Relaxed structures: Cd5OS4

In Cd5OS4, every S atom was replaced by Se or Te. Each began in the structure of Cd5OS4, and the atoms and the lattice relaxed within its symmetry.

Cd5OS4 (I-4m2), relaxed in r2SCAN:
{"group": "I-4m2", "cell": {"a": 4.094, "c": 27.627}, "sites": [["Cd", "2a", 0, 0, 0], ["Cd", "4e", 0, 0, 0.2165], ["Cd", "4e", 0, 0, 0.3913], ["O", "2c", 0, 0.5, 0.25], ["S", "4f", 0, 0.5, 0.0543], ["S", "4f", 0, 0.5, 0.6628]]}

Cd5OS4 (I-4m2), relaxed in PBEsol:
{"group": "I-4m2", "cell": {"a": 4.053, "c": 27.536}, "sites": [["Cd", "2a", 0, 0, 0], ["Cd", "4e", 0, 0, 0.2155], ["Cd", "4e", 0, 0, 0.3918], ["O", "2c", 0, 0.5, 0.25], ["S", "4f", 0, 0.5, 0.0541], ["S", "4f", 0, 0.5, 0.662]]}

Cd5OS4 (I-4m2), relaxed in r2SCAN+D3(BJ):
{"group": "I-4m2", "cell": {"a": 4.084, "c": 27.346}, "sites": [["Cd", "2a", 0, 0, 0], ["Cd", "4e", 0, 0, 0.2168], ["Cd", "4e", 0, 0, 0.3911], ["O", "2c", 0, 0.5, 0.25], ["S", "4f", 0, 0.5, 0.0544], ["S", "4f", 0, 0.5, 0.663]]}

Cd5OSe4 (I-4m2), relaxed in r2SCAN:
{"group": "I-4m2", "cell": {"a": 4.251, "c": 28.302}, "sites": [["Cd", "2a", 0, 0, 0], ["Cd", "4e", 0, 0, 0.2222], ["Cd", "4e", 0, 0, 0.3886], ["O", "2c", 0, 0.5, 0.25], ["Se", "4f", 0, 0.5, 0.0557], ["Se", "4f", 0, 0.5, 0.6667]]}

Cd5OSe4 (I-4m2), relaxed in PBEsol:
{"group": "I-4m2", "cell": {"a": 4.215, "c": 28.17}, "sites": [["Cd", "2a", 0, 0, 0], ["Cd", "4e", 0, 0, 0.2212], ["Cd", "4e", 0, 0, 0.389], ["O", "2c", 0, 0.5, 0.25], ["Se", "4f", 0, 0.5, 0.0555], ["Se", "4f", 0, 0.5, 0.666]]}

Cd5OTe4 (I-4m2), relaxed in r2SCAN:
{"group": "I-4m2", "cell": {"a": 4.485, "c": 29.852}, "sites": [["Cd", "2a", 0, 0, 0], ["Cd", "4e", 0, 0, 0.2297], ["Cd", "4e", 0, 0, 0.3856], ["O", "2c", 0, 0.5, 0.25], ["Te", "4f", 0, 0.5, 0.0572], ["Te", "4f", 0, 0.5, 0.6714]]}

Cd5OTe4 (I-4m2), relaxed in PBEsol:
{"group": "I-4m2", "cell": {"a": 4.454, "c": 29.432}, "sites": [["Cd", "2a", 0, 0, 0], ["Cd", "4e", 0, 0, 0.2294], ["Cd", "4e", 0, 0, 0.3857], ["O", "2c", 0, 0.5, 0.25], ["Te", "4f", 0, 0.5, 0.0572], ["Te", "4f", 0, 0.5, 0.6713]]}

Cd5OTe4 (I-4m2), relaxed in r2SCAN+D3(BJ):
{"group": "I-4m2", "cell": {"a": 4.467, "c": 29.563}, "sites": [["Cd", "2a", 0, 0, 0], ["Cd", "4e", 0, 0, 0.2303], ["Cd", "4e", 0, 0, 0.3854], ["O", "2c", 0, 0.5, 0.25], ["Te", "4f", 0, 0.5, 0.0573], ["Te", "4f", 0, 0.5, 0.6717]]}

Cd5OSe4 (I-4m2), held on the lattice of Cd5OS4, relaxed in r2SCAN:
{"group": "I-4m2", "cell": {"a": 4.094, "c": 27.624}, "sites": [["Cd", "2a", 0, 0, 0], ["Cd", "4e", 0, 0, 0.2225], ["Cd", "4e", 0, 0, 0.3887], ["O", "2c", 0, 0.5, 0.25], ["Se", "4f", 0, 0.5, 0.0556], ["Se", "4f", 0, 0.5, 0.6666]]}

Cd5OSe4 (I-4m2), held on the lattice of Cd5OS4, relaxed in PBEsol:
{"group": "I-4m2", "cell": {"a": 4.053, "c": 27.537}, "sites": [["Cd", "2a", 0, 0, 0], ["Cd", "4e", 0, 0, 0.2216], ["Cd", "4e", 0, 0, 0.3891], ["O", "2c", 0, 0.5, 0.25], ["Se", "4f", 0, 0.5, 0.0554], ["Se", "4f", 0, 0.5, 0.666]]}
